Relaxed structures: Al0.125Ga0.875Sb/Al0.9375Ga0.0625As0.0625Sb0.9375 on Al0.125Ga0.875Sb(001)

Each layer is strained to the substrate's lattice, and an alloy is one quasirandom cell.

Bulk Al0.9375Ga0.0625As0.0625Sb0.9375, strained in its (001) plane (Al0.9375Ga0.0625As0.0625Sb0.9375), relaxed in r2SCAN+rVV10:
{"group": "Pm", "cell": {"a": 8.649, "b": 8.649, "c": 12.287, "beta": 90.0}, "sites": [["Al", "1a", 0.2482, 0, 0.8146], ["Al", "1a", 0.2493, 0, 0.3124], ["Al", "1a", 0.7507, 0, 0.3124], ["Al", "1a", 0.7518, 0, 0.8148], ["Al", "1b", 0.2377, 0.5, 0.3052], ["Al", "1b", 0.75, 0.5, 0.813], ["Al", "1b", 0.7623, 0.5, 0.3053], ["Al", "2c", 0.0002, 0.2627, 0.0696], ["Al", "2c", 0.0004, 0.2502, 0.5625], ["Al", "2c", 0.4996, 0.252, 0.5605], ["Al", "2c", 0.4998, 0.2511, 0.0623], ["As", "1b", 0, 0.5, 0.1875], ["Ga", "1b", 0.2499, 0.5, 0.8128], ["Sb", "1a", 0.0003, 0, 0.1864], ["Sb", "1a", 0.4998, 0, 0.1872], ["Sb", "1a", 0.5, 0, 0.6875], ["Sb", "1a", 0, 0, 0.6876], ["Sb", "1b", 0.0008, 0.5, 0.6881], ["Sb", "1b", 0.4991, 0.5, 0.688], ["Sb", "1b", 0.5, 0.5, 0.1883], ["Sb", "2c", 0.2474, 0.2529, 0.9394], ["Sb", "2c", 0.248, 0.2526, 0.4349], ["Sb", "2c", 0.752, 0.2528, 0.4353], ["Sb", "2c", 0.7526, 0.2519, 0.9401]]}

A superlattice of the two layers (27 Al, 2 As, 21 Ga and 46 Sb atoms), relaxed in r2SCAN:
96
Lattice="8.6493 0 0 0 8.6493 0 0 0 36.7826" pbc="T T T"
Ga 0.023 4.328 0.735
Ga 4.302 4.328 0.736
Al 0.003 8.646 0.771
Ga 4.32 8.646 0.769
Sb 6.486 4.332 2.249
Sb 2.17 0 2.311
Sb 2.163 4.325 2.296
Sb 6.478 8.641 2.296
Ga 2.166 2.166 3.832
Al 6.484 2.168 3.817
Ga 2.166 6.484 3.829
Ga 6.484 6.479 3.817
Sb 0.005 2.165 5.359
Sb 4.32 2.168 5.364
Sb 4.327 6.482 5.357
Sb 8.647 6.484 5.352
Ga 0.002 4.327 6.89
Ga 4.323 4.327 6.891
Ga 0.001 8.648 6.887
Ga 4.324 8.648 6.888
Sb 6.487 0 8.417
Sb 2.165 4.327 8.416
Sb 6.485 4.325 8.413
Sb 2.162 8.647 8.419
Ga 2.165 2.168 9.946
Ga 6.485 2.166 9.942
Ga 2.165 6.482 9.945
Ga 6.485 6.483 9.942
Sb 4.328 2.165 11.478
Sb 8.647 2.172 11.471
Sb 0 6.477 11.467
Sb 4.325 6.485 11.475
Ga 4.328 4.327 13.011
Ga 8.646 4.327 13.009
Al 0.001 8.647 13.003
Ga 4.323 8.647 13.002
Sb 2.17 0 14.537
Sb 2.163 4.324 14.533
Sb 6.479 8.642 14.535
Sb 6.487 4.33 14.562
Al 6.484 2.142 16.096
Ga 2.166 2.163 16.064
Ga 2.166 6.486 16.063
Ga 6.484 6.504 16.092
Sb 0.026 2.137 17.618
Sb 4.299 2.14 17.624
Sb 0.019 6.51 17.609
Sb 4.306 6.507 17.615
Al 0.011 4.326 19.12
Al 4.314 4.326 19.125
Al 0.112 8.647 19.214
Al 4.213 8.647 19.216
Sb 6.487 8.648 20.65
Sb 2.161 4.329 20.671
Sb 6.488 4.326 20.659
As 2.162 8.647 20.665
Al 2.162 2.057 22.11
Al 2.162 6.594 22.115
Al 6.487 2.156 22.196
Al 6.487 6.493 22.202
Sb 0.021 2.146 23.706
Sb 4.303 2.146 23.705
Sb 0.023 6.504 23.712
Sb 4.301 6.504 23.712
Al 0.002 0.004 25.275
Al 4.323 0.004 25.274
Al 0.017 4.322 25.251
Al 4.307 4.322 25.251
Sb 2.162 0.006 26.819
Sb 6.487 0 26.813
Sb 2.162 4.318 26.818
Sb 6.487 4.325 26.812
Al 6.487 2.147 28.374
Ga 2.162 2.162 28.352
Al 2.162 6.487 28.356
Al 6.487 6.503 28.377
Sb 0.024 2.141 29.909
Sb 4.301 2.141 29.908
Sb 0.016 6.509 29.917
Sb 4.308 6.51 29.916
Al 0.009 4.323 31.421
Al 4.316 4.323 31.418
Al 0.109 0.003 31.508
Al 4.216 0.003 31.508
Sb 6.487 0.004 32.947
As 2.162 0.001 32.956
Sb 2.165 4.324 32.967
Sb 6.485 4.322 32.955
Al 2.164 2.056 34.405
Al 2.164 6.594 34.4
Al 6.486 2.157 34.498
Al 6.486 6.493 34.492
Sb 0.024 2.148 35.997
Sb 4.301 2.142 36.003
Sb 0.026 6.5 35.99
Sb 4.299 6.507 35.997
